Relaxed structures from a DFT study of gaseous MoCl4(NH2); name: amidotetrachloromolybdenum

They can include metastable forms and fragments. An ion may have rearranged or come apart. Learned potentials proposed many of the starting structures.

The cation of MoCl4(NH2) (4 Cl, 2 H, 1 Mo and 1 N atoms, charge +1, singlet), relaxed in ωB97X-D3(BJ):
8
pbc="F F F"
Mo -0.108 0.326 0.549
Cl -1.687 1.277 -0.688
Cl -1.51 -0.45 2.023
Cl 0.922 2.203 0.947
Cl 1.579 -0.929 1.261
N 0.207 -0.625 -1.053
H -0.332 -0.474 -1.896
H 0.929 -1.327 -1.143

The anion of MoCl4(NH2) (4 Cl, 2 H, 1 Mo and 1 N atoms, charge -1, triplet), relaxed in ωB97X-D3(BJ):
8
pbc="F F F"
Mo -0.104 0.304 0.516
Cl -1.861 1.44 -0.661
Cl -1.612 -0.615 1.994
Cl 1.035 2.28 0.836
Cl 1.697 -0.96 1.475
N 0.221 -0.638 -1.085
H -0.324 -0.478 -1.92
H 0.948 -1.335 -1.156
